Relaxed surfaces of Zr3N4 (I-43d)

Miller indices refer to the conventional cell with roughly a = 6.8 Å. A slab's termination, or an adsorbate's site, needn't be the most stable one. Unless it was free, the lattice is the bulk crystal's, which may come from another functional.

A (100) slab (64 N and 48 Zr atoms), relaxed in r2SCAN:
112
Lattice="6.7765 0 0 0 13.553 0 0 0 28.553" pbc="T T F"
Zr 6.384 5.708 7.661
Zr 6.384 12.484 7.661
N 6.061 1.045 7.84
N 6.061 7.822 7.84
N 4.571 5.146 7.974
N 4.571 11.923 7.974
Zr 5.109 2.851 8.43
Zr 5.109 9.627 8.43
N 0.355 3.721 8.587
N 0.355 10.498 8.587
N 3.009 2.885 8.856
N 3.009 9.661 8.856
Zr 1.156 1.589 9.05
Zr 1.156 8.366 9.05
Zr 2.589 4.962 9.167
Zr 2.589 11.738 9.167
N 0.448 6.167 9.585
N 0.448 12.944 9.585
N 2.935 0.304 9.664
N 2.935 7.081 9.664
Zr 5.021 6.726 10.091
Zr 5.021 13.502 10.091
N 5.413 2.075 10.422
N 5.413 8.852 10.422
N 4.646 4.629 10.558
N 4.646 11.405 10.558
Zr 6.754 4.141 10.789
Zr 6.754 10.917 10.789
Zr 3.356 2.528 10.958
Zr 3.356 9.304 10.958
N 1.176 2.036 11.154
N 1.176 8.813 11.154
N 2.131 4.566 11.291
N 2.131 11.343 11.291
Zr 1.676 6.703 11.662
Zr 1.676 13.48 11.662
N 6.333 6.34 12.134
N 6.333 13.117 12.134
N 3.8 0.414 12.16
N 3.8 7.191 12.16
Zr 5.939 1.659 12.571
Zr 4.238 5.059 12.604
Zr 5.939 8.436 12.571
Zr 4.238 11.836 12.604
N 6.345 3.791 12.962
N 6.345 10.568 12.962
N 3.804 2.937 13.073
N 3.804 9.714 13.073
Zr 1.655 3.432 13.461
Zr 1.655 10.208 13.461
N 1.258 1.285 13.808
N 1.258 8.061 13.808
N 2.124 5.52 13.852
N 2.124 12.296 13.852
Zr 3.355 0.84 14.253
Zr 6.743 5.937 14.3
Zr 3.355 7.616 14.253
Zr 6.743 12.713 14.3
N 5.512 1.257 14.701
N 4.646 5.492 14.745
N 5.512 8.033 14.701
N 4.646 12.268 14.745
Zr 5.044 3.345 15.092
Zr 5.044 10.121 15.092
N 0.416 3.839 15.48
N 0.416 10.616 15.48
N 2.957 2.986 15.591
N 2.957 9.762 15.591
Zr 0.85 1.717 15.949
Zr 0.85 8.494 15.949
Zr 2.55 5.117 15.982
Zr 2.55 11.894 15.982
N 2.945 0.436 16.419
N 0.411 6.362 16.393
N 2.945 7.213 16.419
N 0.411 13.139 16.393
Zr 5.065 0.073 16.891
Zr 5.065 6.85 16.891
N 5.519 2.21 17.262
N 5.519 8.987 17.262
N 4.565 4.74 17.399
N 4.565 11.517 17.399
Zr 6.745 4.249 17.595
Zr 6.745 11.025 17.595
Zr 3.365 2.636 17.764
Zr 3.365 9.412 17.764
N 1.257 2.148 17.995
N 1.257 8.924 17.995
N 2.025 4.701 18.131
N 2.025 11.478 18.131
Zr 1.633 0.051 18.462
Zr 1.633 6.827 18.462
N 6.324 6.472 18.889
N 6.324 13.249 18.889
N 3.836 0.609 18.968
N 3.836 7.386 18.968
Zr 5.977 1.815 19.386
Zr 5.977 8.591 19.386
Zr 4.544 5.187 19.503
Zr 4.544 11.964 19.503
N 6.397 3.892 19.697
N 6.397 10.668 19.697
N 3.743 3.055 19.966
N 3.743 9.832 19.966
Zr 1.721 3.926 20.123
Zr 1.721 10.702 20.123
N 1.183 1.63 20.579
N 1.183 8.407 20.579
N 2.673 5.731 20.713
N 2.673 12.508 20.713
Zr 2.995 1.069 20.892
Zr 2.995 7.845 20.892
